Relaxed structures from a DFT study of these cases:
- 1,2,4-triazole adsorbed on amorphous Si3N4 with 4.3 NH2 and 4.3 NH per nm²
- the reaction triazole → C2H2N3* + H* (by N-H scission, opening one of the surface's Si-N bonds; triazole = 1,2,4-triazole) on amorphous Si3N4 with 4.3 NH2 and 4.3 NH per nm²
- the reaction NH2* + triazole → C2H2N3* + NH3 (triazole = 1,2,4-triazole) on amorphous Si3N4 with 4.3 NH2 and 4.3 NH per nm²

They can include metastable forms and reference structures, such as a clean host or a free molecule. Learned potentials proposed many of the starting structures, and made any amorphous part.

A slab (C2H31N49Si31), relaxed in r2SCAN+rVV10 with the first 39 atoms held:
113
Lattice="10.7284 0 0 0.5929 10.8538 0 0 0 27.5" pbc="T T F"
H 2.188 4.547 6
H 5.754 2.33 6.18
H 10.494 4.26 6.169
H 3.997 7.335 6.398
H 6.981 8.052 6.418
H 3.483 2.948 6.589
H 6.258 10.457 6.727
H 5.228 4.858 6.786
Si 1.007 4.578 6.898
H 1.956 8.568 7.009
H 10.335 1.802 7.178
N 3.734 6.919 7.282
Si 5.192 1.868 7.478
N 3.711 2.662 7.536
N 8.811 6.255 7.483
H 2.967 10.382 7.474
N 5.474 0.144 7.553
H 8.732 0.884 7.606
H 11.187 8.916 7.608
N 0.959 6.191 7.706
Si 7.428 7.49 7.714
N 8.138 0.096 7.828
Si 4.791 5.75 7.882
Si 2.231 7.385 7.867
N 10.335 8.554 8.019
N 1.193 3.546 8.276
Si 10.277 6.88 8.401
N 3.258 10.443 8.433
Si 10.619 2.415 8.501
N 6.178 6.616 8.522
Si 6.696 0.455 8.708
N 6.376 2.136 8.84
Si 2.89 3.427 8.774
Si 9.291 9.658 8.783
Si 8.696 4.95 8.914
N 7.897 8.588 8.904
N 9.094 3.269 8.985
N 3.942 4.813 9.137
N 2.371 7.853 9.543
Si 2.257 0.795 9.615
N 0.536 1.136 9.561
Si 3.486 9.26 9.632
Si 7.499 3.029 9.838
N 9.797 5.968 9.781
N 7.275 4.74 9.89
N 3.07 2.262 10
N 4.982 8.637 10.018
Si 6.644 8.914 10.043
Si 6.429 6.202 10.217
N 7.101 10.531 10.343
N 9.643 10.518 10.32
Si 3.924 5.092 10.825
N 3.417 10.56 10.81
Si 10.521 0.271 10.899
Si 1.967 7.059 11.105
N 7.041 7.59 11.1
N 5.014 6.281 11.241
N 2.299 5.336 11.288
Si 10.019 5.748 11.437
N 7.794 2.461 11.459
Si 8.419 10.337 11.514
Si 3.651 2.449 11.623
N 4.632 3.789 11.6
Si 4.719 7.938 11.626
N 0.958 9.685 11.622
N 10.51 4.115 11.79
N 11.105 7.048 11.757
N 3.041 7.983 12.145
N 4.738 1.27 12.24
N 10.487 1.361 12.272
Si 9.434 2.773 12.285
Si 4.38 10.706 12.257
Si 1.424 4.237 12.371
Si 10.631 8.569 12.418
N 8.951 8.862 12.384
Si 6.456 1.779 12.537
H 5.111 4 12.474
N 8.71 6.017 12.503
N 2.217 2.697 12.589
Si 7.903 7.507 12.571
N 5.276 9.281 12.598
Si 2.148 9.353 12.83
N 7.382 0.394 12.896
Si 1.275 1.375 13.236
H 8.563 5.311 13.215
N 2.948 10.816 13.322
H 5.561 9.096 13.551
H 7.821 10.678 13.717
N 6.204 2.915 13.799
N 9.08 3.243 13.915
N 0.875 8.775 13.876
N 1.288 4.838 14.002
H 0.923 5.781 14.065
N 7.04 7.539 14.054
H 7.021 3.365 14.192
H 9.83 3.806 14.306
H 5.512 2.681 14.494
H 2.141 4.789 14.545
H 6.747 6.668 14.469
H 1.035 8.037 14.548
H 8.78 2.551 14.596
H 7.208 8.242 14.765
N 0.823 1.555 14.906
H 0.482 2.469 15.177
H 10.106 0.457 15.382
H 9.68 8.913 15.359
H 1.595 1.306 15.512
N 9.162 0.15 15.694
C 9.167 9.807 15.665
N 7.893 9.908 16.03
N 8.273 1.089 16.083
C 7.172 0.382 16.278
H 6.254 0.838 16.615

A slab (C2H31N49Si31), relaxed in r2SCAN+rVV10 with the first 39 atoms held:
113
Lattice="10.7284 0 0 0.5929 10.8538 0 0 0 27.5" pbc="T T F"
H 2.188 4.547 6
H 5.754 2.33 6.18
H 10.494 4.26 6.169
H 3.997 7.335 6.398
H 6.981 8.052 6.418
H 3.483 2.948 6.589
H 6.258 10.457 6.727
H 5.228 4.858 6.786
Si 1.007 4.578 6.898
H 1.956 8.568 7.009
H 10.335 1.802 7.178
N 3.734 6.919 7.282
Si 5.192 1.868 7.478
N 3.711 2.662 7.536
N 8.811 6.255 7.483
H 2.967 10.382 7.474
N 5.474 0.144 7.553
H 8.732 0.884 7.606
H 11.187 8.916 7.608
N 0.959 6.191 7.706
Si 7.428 7.49 7.714
N 8.138 0.096 7.828
Si 4.791 5.75 7.882
Si 2.231 7.385 7.867
N 10.335 8.554 8.019
N 1.193 3.546 8.276
Si 10.277 6.88 8.401
N 3.258 10.443 8.433
Si 10.619 2.415 8.501
N 6.178 6.616 8.522
Si 6.696 0.455 8.708
N 6.376 2.136 8.84
Si 2.89 3.427 8.774
Si 9.291 9.658 8.783
Si 8.696 4.95 8.914
N 7.897 8.588 8.904
N 9.094 3.269 8.985
N 3.942 4.813 9.137
N 2.371 7.853 9.543
Si 2.262 0.795 9.616
N 0.541 1.14 9.563
Si 3.486 9.261 9.63
Si 7.498 3.028 9.841
N 9.799 5.967 9.782
N 7.275 4.74 9.892
N 3.085 2.256 9.992
N 4.978 8.628 10.006
Si 6.639 8.914 10.041
Si 6.425 6.2 10.216
N 7.101 10.53 10.342
N 9.646 10.526 10.317
Si 3.927 5.088 10.825
N 3.42 10.558 10.813
Si 10.526 0.275 10.901
Si 1.967 7.058 11.103
N 7.035 7.587 11.096
N 5.011 6.282 11.246
N 2.302 5.335 11.286
Si 10.023 5.743 11.438
N 7.796 2.459 11.462
Si 8.421 10.337 11.509
Si 3.664 2.446 11.615
N 4.648 3.786 11.594
Si 4.708 7.94 11.622
N 0.956 9.682 11.617
N 10.511 4.112 11.794
N 11.11 7.043 11.762
N 4.742 1.266 12.247
N 3.03 7.984 12.15
N 10.498 1.359 12.279
Si 9.441 2.764 12.28
Si 4.38 10.703 12.267
Si 1.43 4.233 12.363
Si 10.625 8.567 12.402
N 8.953 8.857 12.36
Si 6.46 1.77 12.549
H 5.112 3.997 12.476
N 8.715 6.015 12.501
N 2.226 2.7 12.56
Si 7.906 7.504 12.556
N 5.263 9.276 12.591
Si 2.141 9.36 12.831
N 7.388 0.382 12.898
H 8.557 5.318 13.218
Si 1.292 1.393 13.25
N 2.941 10.814 13.326
H 5.724 9.089 13.476
H 7.874 10.671 13.731
N 6.216 2.893 13.822
N 9.078 3.209 13.921
N 0.843 8.798 13.885
N 1.298 4.82 14.001
N 7.044 7.61 14.039
H 0.883 5.741 14.081
H 7.036 3.35 14.201
H 9.852 3.726 14.328
H 6.621 6.77 14.408
H 8.842 2.441 14.539
H 5.546 2.643 14.534
H 2.167 4.816 14.523
H 0.992 8.044 14.545
H 7.543 8.12 14.768
N 0.919 1.671 14.912
H 10.414 9.94 15.051
H 0.778 2.645 15.154
H 1.654 1.296 15.5
N 9.658 10.314 15.646
N 8.474 9.668 15.725
C 9.003 0.596 16.353
H 9.841 1.269 16.416
C 7.754 10.476 16.492
H 6.734 10.242 16.754
N 7.806 0.736 16.906

A slab (C2H31N49Si31), relaxed in r2SCAN+rVV10 with the first 39 atoms held:
113
Lattice="10.7284 0 0 0.5929 10.8538 0 0 0 27.5" pbc="T T F"
H 2.188 4.547 6
H 5.754 2.33 6.18
H 10.494 4.26 6.169
H 3.997 7.335 6.398
H 6.981 8.052 6.418
H 3.483 2.948 6.589
H 6.258 10.457 6.727
H 5.228 4.858 6.786
Si 1.007 4.578 6.898
H 1.956 8.568 7.009
H 10.335 1.802 7.178
N 3.734 6.919 7.282
Si 5.192 1.868 7.478
N 3.711 2.662 7.536
N 8.811 6.255 7.483
H 2.967 10.382 7.474
N 5.474 0.144 7.553
H 8.732 0.884 7.606
H 11.187 8.916 7.608
N 0.959 6.191 7.706
Si 7.428 7.49 7.714
N 8.138 0.096 7.828
Si 4.791 5.75 7.882
Si 2.231 7.385 7.867
N 10.335 8.554 8.019
N 1.193 3.546 8.276
Si 10.277 6.88 8.401
N 3.258 10.443 8.433
Si 10.619 2.415 8.501
N 6.178 6.616 8.522
Si 6.696 0.455 8.708
N 6.376 2.136 8.84
Si 2.89 3.427 8.774
Si 9.291 9.658 8.783
Si 8.696 4.95 8.914
N 7.897 8.588 8.904
N 9.094 3.269 8.985
N 3.942 4.813 9.137
N 2.371 7.853 9.543
Si 2.261 0.795 9.614
N 0.54 1.136 9.561
Si 3.486 9.262 9.631
Si 7.496 3.03 9.836
N 9.803 5.961 9.786
N 7.275 4.741 9.894
N 3.072 2.265 10
N 4.98 8.627 10.001
Si 6.64 8.916 10.044
Si 6.425 6.202 10.217
N 7.106 10.531 10.344
N 9.652 10.516 10.316
Si 3.921 5.1 10.822
N 3.428 10.564 10.805
Si 10.535 0.256 10.901
Si 1.959 7.078 11.103
N 7.043 7.586 11.097
N 5.012 6.287 11.248
N 2.295 5.348 11.274
Si 10.029 5.749 11.447
N 7.787 2.457 11.456
Si 8.429 10.337 11.51
Si 3.657 2.451 11.621
N 4.635 3.795 11.596
Si 4.695 7.947 11.618
N 0.975 9.677 11.627
N 10.518 4.113 11.822
N 11.107 7.052 11.767
N 3.031 7.992 12.141
N 4.74 1.269 12.238
N 10.49 1.357 12.266
Si 9.433 2.765 12.27
Si 4.375 10.704 12.26
Si 1.452 4.255 12.365
Si 10.637 8.579 12.436
N 8.959 8.865 12.371
Si 6.449 1.771 12.535
H 5.099 4.016 12.472
N 8.728 6.027 12.52
N 2.23 2.71 12.593
Si 7.916 7.514 12.55
N 5.268 9.281 12.579
N 7.389 0.392 12.9
Si 2.148 9.354 12.879
Si 1.274 1.397 13.227
H 8.558 5.319 13.224
N 2.947 10.837 13.318
H 5.714 9.103 13.474
H 7.831 10.659 13.709
N 6.182 2.878 13.821
N 9.005 3.176 13.908
N 0.844 8.816 13.889
N 1.509 4.987 13.962
N 7.039 7.654 14.032
H 0.875 5.775 14.057
H 6.937 3.423 14.209
H 6.407 6.908 14.295
H 8.587 2.397 14.406
H 9.845 3.418 14.424
H 5.426 2.691 14.459
H 2.972 5.927 14.545
H 1.29 4.309 14.687
H 0.98 8.189 14.667
N 0.794 1.83 14.838
H 7.59 7.889 14.847
N 3.664 6.455 15.122
H 10.729 1.293 15.169
N 3.528 7.781 15.332
H 1.546 1.684 15.502
H 4.949 4.94 15.891
C 4.661 5.98 15.88
C 4.488 8.033 16.21
N 5.221 6.955 16.582
H 4.66 9.028 16.587

A slab (C2H31N49Si31), relaxed in r2SCAN+rVV10 with the first 39 atoms held:
113
Lattice="10.7284 0 0 0.5929 10.8538 0 0 0 27.5" pbc="T T F"
H 2.188 4.547 6
H 5.754 2.33 6.18
H 10.494 4.26 6.169
H 3.997 7.335 6.398
H 6.981 8.052 6.418
H 3.483 2.948 6.589
H 6.258 10.457 6.727
H 5.228 4.858 6.786
Si 1.007 4.578 6.898
H 1.956 8.568 7.009
H 10.335 1.802 7.178
N 3.734 6.919 7.282
Si 5.192 1.868 7.478
N 3.711 2.662 7.536
N 8.811 6.255 7.483
H 2.967 10.382 7.474
N 5.474 0.144 7.553
H 8.732 0.884 7.606
H 11.187 8.916 7.608
N 0.959 6.191 7.706
Si 7.428 7.49 7.714
N 8.138 0.096 7.828
Si 4.791 5.75 7.882
Si 2.231 7.385 7.867
N 10.335 8.554 8.019
N 1.193 3.546 8.276
Si 10.277 6.88 8.401
N 3.258 10.443 8.433
Si 10.619 2.415 8.501
N 6.178 6.616 8.522
Si 6.696 0.455 8.708
N 6.376 2.136 8.84
Si 2.89 3.427 8.774
Si 9.291 9.658 8.783
Si 8.696 4.95 8.914
N 7.897 8.588 8.904
N 9.094 3.269 8.985
N 3.942 4.813 9.137
N 2.371 7.853 9.543
Si 2.25 0.801 9.609
N 0.532 1.138 9.576
Si 3.466 9.269 9.647
Si 7.491 3.033 9.84
N 9.795 5.969 9.788
N 7.278 4.751 9.903
N 3.066 2.27 10.002
N 4.97 8.645 9.99
Si 6.622 8.93 10.01
Si 6.405 6.205 10.217
N 7.117 10.533 10.338
N 9.685 10.484 10.317
Si 3.912 5.091 10.817
N 3.386 10.577 10.808
Si 10.563 0.225 10.937
Si 1.985 7.098 11.109
N 6.947 7.634 11.138
N 4.995 6.277 11.227
N 2.296 5.353 11.273
Si 10.043 5.764 11.449
N 7.769 2.457 11.46
Si 8.446 10.293 11.486
Si 3.641 2.446 11.624
N 4.635 3.786 11.603
Si 4.757 7.95 11.627
N 1.006 9.68 11.734
N 10.519 4.123 11.823
N 0.4 7.055 11.76
N 3.064 8.002 12.14
N 4.707 1.245 12.228
N 10.465 1.366 12.277
Si 9.42 2.779 12.264
N 8.951 8.822 12.317
Si 4.292 10.703 12.276
Si 1.451 4.274 12.371
Si 10.632 8.57 12.427
Si 6.419 1.733 12.521
H 5.061 4.057 12.48
N 8.757 6.048 12.542
N 2.22 2.723 12.605
Si 7.887 7.495 12.563
N 5.214 9.296 12.673
H 6.178 9.594 12.784
N 7.281 0.289 12.854
H 8.48 5.264 13.125
Si 2.172 9.268 13.095
Si 1.246 1.411 13.235
N 2.31 0.005 13.355
H 8.133 10.819 13.772
N 6.209 2.734 13.897
N 8.975 3.243 13.881
N 0.727 8.76 13.941
N 1.509 5.049 13.96
N 6.952 7.413 14
H 6.786 3.537 14.093
H 0.767 5.738 14.057
H 6.253 8.102 14.233
H 5.3 2.769 14.328
H 8.437 2.564 14.407
H 9.811 3.445 14.42
H 2.788 6.495 14.418
H 1.379 4.358 14.695
H 0.723 8.134 14.732
N 0.754 1.868 14.84
H 7.424 7.088 14.831
N 3.239 8.52 14.754
N 3.306 7.194 14.987
H 10.668 1.361 15.166
H 1.491 1.721 15.52
C 4.002 9.05 15.696
H 4.158 10.114 15.749
C 4.096 6.99 16.043
H 4.312 6.006 16.427
N 4.559 8.138 16.52

A slab (C2H31N49Si31), relaxed in r2SCAN+rVV10 with the first 39 atoms held:
113
Lattice="10.7284 0 0 0.5929 10.8538 0 0 0 27.5" pbc="T T F"
H 2.188 4.547 6
H 5.754 2.33 6.18
H 10.494 4.26 6.169
H 3.997 7.335 6.398
H 6.981 8.052 6.418
H 3.483 2.948 6.589
H 6.258 10.457 6.727
H 5.228 4.858 6.786
Si 1.007 4.578 6.898
H 1.956 8.568 7.009
H 10.335 1.802 7.178
N 3.734 6.919 7.282
Si 5.192 1.868 7.478
N 3.711 2.662 7.536
N 8.811 6.255 7.483
H 2.967 10.382 7.474
N 5.474 0.144 7.553
H 8.732 0.884 7.606
H 11.187 8.916 7.608
N 0.959 6.191 7.706
Si 7.428 7.49 7.714
N 8.138 0.096 7.828
Si 4.791 5.75 7.882
Si 2.231 7.385 7.867
N 10.335 8.554 8.019
N 1.193 3.546 8.276
Si 10.277 6.88 8.401
N 3.258 10.443 8.433
Si 10.619 2.415 8.501
N 6.178 6.616 8.522
Si 6.696 0.455 8.708
N 6.376 2.136 8.84
Si 2.89 3.427 8.774
Si 9.291 9.658 8.783
Si 8.696 4.95 8.914
N 7.897 8.588 8.904
N 9.094 3.269 8.985
N 3.942 4.813 9.137
N 2.371 7.853 9.543
Si 2.266 0.795 9.616
N 0.546 1.142 9.561
Si 3.489 9.261 9.629
Si 7.495 3.03 9.836
N 9.797 5.966 9.787
N 7.274 4.742 9.891
N 3.079 2.262 9.998
N 4.984 8.629 10.003
Si 6.644 8.917 10.045
Si 6.428 6.203 10.221
N 7.104 10.533 10.34
N 9.65 10.539 10.304
Si 3.924 5.093 10.823
N 3.431 10.558 10.808
Si 10.532 0.268 10.893
Si 1.964 7.071 11.105
N 7.03 7.594 11.116
N 5.01 6.283 11.245
N 2.301 5.345 11.29
Si 10.016 5.744 11.447
N 7.782 2.457 11.453
Si 8.431 10.347 11.498
Si 3.659 2.448 11.62
N 4.642 3.79 11.595
Si 4.714 7.944 11.617
N 0.974 9.674 11.59
N 10.506 4.101 11.8
N 11.108 7.044 11.765
N 3.039 7.989 12.149
N 4.738 1.265 12.237
N 10.487 1.351 12.27
Si 9.418 2.76 12.272
Si 1.432 4.243 12.35
N 8.971 8.872 12.33
Si 4.377 10.704 12.268
Si 10.639 8.58 12.406
Si 6.446 1.774 12.541
H 5.094 4.015 12.476
N 8.703 6.015 12.509
N 2.225 2.709 12.577
Si 7.933 7.525 12.565
N 5.26 9.275 12.6
Si 2.144 9.371 12.832
N 7.383 0.388 12.887
Si 1.273 1.407 13.229
H 8.613 5.341 13.265
N 2.936 10.836 13.312
H 5.734 9.101 13.48
H 7.886 10.693 13.728
N 6.191 2.848 13.836
N 8.996 3.187 13.901
H 1.056 5.914 13.95
N 0.853 8.825 13.863
N 1.431 4.97 13.951
H 6.856 3.537 14.148
N 7.175 7.724 14.099
H 8.44 2.484 14.376
H 5.378 2.77 14.427
H 9.847 3.278 14.448
H 4.678 6.685 14.358
H 0.907 4.412 14.619
H 0.942 8.189 14.641
H 6.942 6.913 14.67
H 7.666 8.382 14.69
N 0.813 1.899 14.825
H 2.917 4.888 14.75
C 4.796 5.857 15.041
N 3.857 4.934 15.231
H 0.128 1.292 15.261
H 1.61 1.964 15.45
N 5.856 5.608 15.804
N 4.272 4.033 16.149
C 5.477 4.485 16.465
H 6.101 3.983 17.188

A slab (C2H31N49Si31), relaxed in r2SCAN+rVV10 with the first 39 atoms held:
113
Lattice="10.7284 0 0 0.5929 10.8538 0 0 0 27.5" pbc="T T F"
H 2.188 4.547 6
H 5.754 2.33 6.18
H 10.494 4.26 6.169
H 3.997 7.335 6.398
H 6.981 8.052 6.418
H 3.483 2.948 6.589
H 6.258 10.457 6.727
H 5.228 4.858 6.786
Si 1.007 4.578 6.898
H 1.956 8.568 7.009
H 10.335 1.802 7.178
N 3.734 6.919 7.282
Si 5.192 1.868 7.478
N 3.711 2.662 7.536
N 8.811 6.255 7.483
H 2.967 10.382 7.474
N 5.474 0.144 7.553
H 8.732 0.884 7.606
H 11.187 8.916 7.608
N 0.959 6.191 7.706
Si 7.428 7.49 7.714
N 8.138 0.096 7.828
Si 4.791 5.75 7.882
Si 2.231 7.385 7.867
N 10.335 8.554 8.019
N 1.193 3.546 8.276
Si 10.277 6.88 8.401
N 3.258 10.443 8.433
Si 10.619 2.415 8.501
N 6.178 6.616 8.522
Si 6.696 0.455 8.708
N 6.376 2.136 8.84
Si 2.89 3.427 8.774
Si 9.291 9.658 8.783
Si 8.696 4.95 8.914
N 7.897 8.588 8.904
N 9.094 3.269 8.985
N 3.942 4.813 9.137
N 2.371 7.853 9.543
Si 2.259 0.795 9.617
N 0.538 1.14 9.567
Si 3.485 9.261 9.631
Si 7.495 3.029 9.838
N 9.802 5.962 9.785
N 7.273 4.74 9.889
N 3.081 2.26 9.994
N 4.979 8.627 10.003
Si 6.639 8.915 10.04
Si 6.428 6.201 10.216
N 7.101 10.53 10.343
N 9.646 10.517 10.317
Si 3.918 5.099 10.82
N 3.419 10.559 10.811
Si 10.52 0.274 10.905
Si 1.964 7.066 11.102
N 7.04 7.59 11.098
N 5.015 6.281 11.248
N 2.294 5.344 11.27
Si 10.034 5.741 11.445
N 7.783 2.461 11.459
Si 8.423 10.334 11.509
Si 3.65 2.445 11.62
N 4.634 3.791 11.599
Si 4.705 7.942 11.618
N 0.957 9.69 11.629
N 10.529 4.114 11.819
N 11.108 7.052 11.76
N 3.034 7.993 12.141
N 4.737 1.268 12.241
N 10.47 1.361 12.278
Si 9.429 2.782 12.276
Si 4.372 10.707 12.266
Si 1.464 4.254 12.391
Si 10.634 8.57 12.423
N 8.956 8.863 12.382
Si 6.446 1.768 12.546
H 5.069 4.057 12.472
N 8.713 6.012 12.498
N 2.22 2.687 12.573
Si 7.916 7.504 12.553
N 5.262 9.281 12.587
Si 2.146 9.364 12.841
N 7.382 0.386 12.893
Si 1.258 1.4 13.243
H 8.599 5.326 13.236
N 2.941 10.83 13.328
H 5.738 9.096 13.462
H 7.854 10.665 13.715
N 6.209 2.782 13.91
N 9.003 3.239 13.899
N 0.868 8.781 13.884
N 1.592 4.944 13.966
N 7.041 7.609 14.036
H 1.184 5.856 14.111
H 6.881 3.495 14.154
H 5.279 2.935 14.263
H 9.833 3.573 14.379
H 6.554 6.789 14.37
H 8.635 2.482 14.467
H 1.014 8.044 14.56
H 1.372 4.316 14.729
N 0.796 1.835 14.843
H 7.494 8.099 14.802
H 10.619 1.546 15.196
H 10.233 9.917 15.369
H 1.498 1.629 15.541
C 9.365 10.404 15.8
N 8.216 9.772 15.965
N 8.745 0.865 16.15
N 7.413 10.752 16.445
C 7.499 1.049 16.544
H 6.443 10.564 16.637
H 7.059 1.972 16.883

A slab (H28N46Si31), relaxed in r2SCAN+rVV10 with the first 39 atoms held:
105
Lattice="10.7284 0 0 0.5929 10.8538 0 0 0 27.5" pbc="T T F"
H 2.188 4.547 6
H 5.754 2.33 6.18
H 10.494 4.26 6.169
H 3.997 7.335 6.398
H 6.981 8.052 6.418
H 3.483 2.948 6.589
H 6.258 10.457 6.727
H 5.228 4.858 6.786
Si 1.007 4.578 6.898
H 1.956 8.568 7.009
H 10.335 1.802 7.178
N 3.734 6.919 7.282
Si 5.192 1.868 7.478
N 3.711 2.662 7.536
N 8.811 6.255 7.483
H 2.967 10.382 7.474
N 5.474 0.144 7.553
H 8.732 0.884 7.606
H 11.187 8.916 7.608
N 0.959 6.191 7.706
Si 7.428 7.49 7.714
N 8.138 0.096 7.828
Si 4.791 5.75 7.882
Si 2.231 7.385 7.867
N 10.335 8.554 8.019
N 1.193 3.546 8.276
Si 10.277 6.88 8.401
N 3.258 10.443 8.433
Si 10.619 2.415 8.501
N 6.178 6.616 8.522
Si 6.696 0.455 8.708
N 6.376 2.136 8.84
Si 2.89 3.427 8.774
Si 9.291 9.658 8.783
Si 8.696 4.95 8.914
N 7.897 8.588 8.904
N 9.094 3.269 8.985
N 3.942 4.813 9.137
N 2.371 7.853 9.543
Si 2.263 0.796 9.616
N 0.541 1.135 9.556
Si 3.484 9.262 9.63
Si 7.499 3.028 9.839
N 9.795 5.969 9.783
N 7.277 4.741 9.897
N 3.08 2.261 9.997
N 4.978 8.627 9.997
Si 6.637 8.92 10.038
Si 6.422 6.199 10.214
N 7.104 10.531 10.345
N 9.65 10.519 10.316
Si 3.922 5.09 10.826
N 3.424 10.561 10.811
Si 10.533 0.265 10.899
Si 1.965 7.062 11.103
N 7.03 7.591 11.099
N 5.012 6.282 11.247
N 2.298 5.337 11.284
Si 10.03 5.747 11.439
N 7.794 2.455 11.457
Si 8.429 10.336 11.509
Si 3.653 2.448 11.625
N 4.639 3.788 11.601
Si 4.703 7.944 11.612
N 0.966 9.675 11.612
N 10.508 4.113 11.787
N 11.108 7.047 11.755
N 3.036 7.986 12.143
N 4.739 1.269 12.251
N 10.501 1.357 12.262
Si 9.446 2.756 12.271
Si 4.374 10.706 12.269
Si 1.426 4.235 12.365
Si 10.638 8.57 12.422
N 8.961 8.858 12.37
Si 6.457 1.77 12.545
H 5.113 4.003 12.474
N 8.741 6.036 12.528
Si 7.915 7.514 12.542
N 2.217 2.701 12.577
N 5.259 9.277 12.587
Si 2.142 9.356 12.842
N 7.39 0.383 12.897
H 8.484 5.294 13.166
Si 1.279 1.388 13.265
N 2.941 10.816 13.327
H 5.777 9.129 13.446
H 7.9 10.682 13.736
N 6.23 2.894 13.821
N 9.088 3.18 13.922
N 0.862 8.789 13.873
N 1.295 4.843 13.996
N 7.02 7.634 14.029
H 0.938 5.79 14.055
H 7.066 3.313 14.212
H 6.328 6.912 14.197
H 9.841 3.752 14.296
H 8.988 2.373 14.529
H 5.518 2.687 14.505
H 2.156 4.794 14.527
H 0.966 8.123 14.623
H 7.613 7.697 14.847
N 0.855 1.658 14.907
H 0.755 2.616 15.211
H 1.43 1.141 15.556

A slab (H28N46Si31), relaxed in r2SCAN+rVV10 with the first 39 atoms held:
105
Lattice="10.7284 0 0 0.5929 10.8538 0 0 0 27.5" pbc="T T F"
H 2.188 4.547 6
H 5.754 2.33 6.18
H 10.494 4.26 6.169
H 3.997 7.335 6.398
H 6.981 8.052 6.418
H 3.483 2.948 6.589
H 6.258 10.457 6.727
H 5.228 4.858 6.786
Si 1.007 4.578 6.898
H 1.956 8.568 7.009
H 10.335 1.802 7.178
N 3.734 6.919 7.282
Si 5.192 1.868 7.478
N 3.711 2.662 7.536
N 8.811 6.255 7.483
H 2.967 10.382 7.474
N 5.474 0.144 7.553
H 8.732 0.884 7.606
H 11.187 8.916 7.608
N 0.959 6.191 7.706
Si 7.428 7.49 7.714
N 8.138 0.096 7.828
Si 4.791 5.75 7.882
Si 2.231 7.385 7.867
N 10.335 8.554 8.019
N 1.193 3.546 8.276
Si 10.277 6.88 8.401
N 3.258 10.443 8.433
Si 10.619 2.415 8.501
N 6.178 6.616 8.522
Si 6.696 0.455 8.708
N 6.376 2.136 8.84
Si 2.89 3.427 8.774
Si 9.291 9.658 8.783
Si 8.696 4.95 8.914
N 7.897 8.588 8.904
N 9.094 3.269 8.985
N 3.942 4.813 9.137
N 2.371 7.853 9.543
Si 2.263 0.796 9.616
N 0.541 1.135 9.556
Si 3.484 9.262 9.63
Si 7.498 3.028 9.839
N 9.795 5.969 9.783
N 7.276 4.741 9.896
N 3.08 2.261 9.997
N 4.979 8.626 9.998
Si 6.638 8.919 10.039
Si 6.423 6.199 10.215
N 7.104 10.531 10.345
N 9.65 10.518 10.316
Si 3.923 5.091 10.826
N 3.425 10.561 10.811
Si 10.533 0.265 10.899
Si 1.964 7.062 11.103
N 7.033 7.591 11.099
N 5.012 6.282 11.248
N 2.298 5.337 11.283
Si 10.028 5.746 11.439
N 7.794 2.456 11.457
Si 8.429 10.336 11.509
Si 3.653 2.448 11.625
N 4.639 3.788 11.601
Si 4.702 7.944 11.612
N 0.965 9.674 11.612
N 10.508 4.113 11.789
N 11.107 7.046 11.756
N 3.035 7.986 12.143
N 4.74 1.27 12.251
N 10.501 1.357 12.262
Si 9.447 2.756 12.271
Si 4.375 10.706 12.269
Si 1.427 4.235 12.366
Si 10.638 8.57 12.423
N 8.961 8.859 12.372
Si 6.458 1.772 12.544
H 5.113 4.004 12.474
N 8.733 6.031 12.522
Si 7.916 7.513 12.543
N 2.217 2.701 12.576
N 5.259 9.277 12.585
Si 2.142 9.357 12.842
N 7.389 0.384 12.896
H 8.508 5.304 13.189
Si 1.279 1.387 13.265
N 2.941 10.816 13.327
H 5.776 9.123 13.444
H 7.904 10.686 13.738
N 6.231 2.896 13.82
N 9.09 3.178 13.923
N 0.862 8.791 13.873
N 1.301 4.842 13.997
N 7.029 7.642 14.033
H 0.953 5.792 14.059
H 7.069 3.316 14.208
H 6.381 6.893 14.248
H 9.85 3.739 14.298
H 8.984 2.369 14.526
H 5.524 2.686 14.508
H 2.163 4.784 14.527
H 0.966 8.126 14.625
H 7.614 7.803 14.843
N 0.856 1.653 14.907
H 0.746 2.61 15.214
H 1.438 1.143 15.554
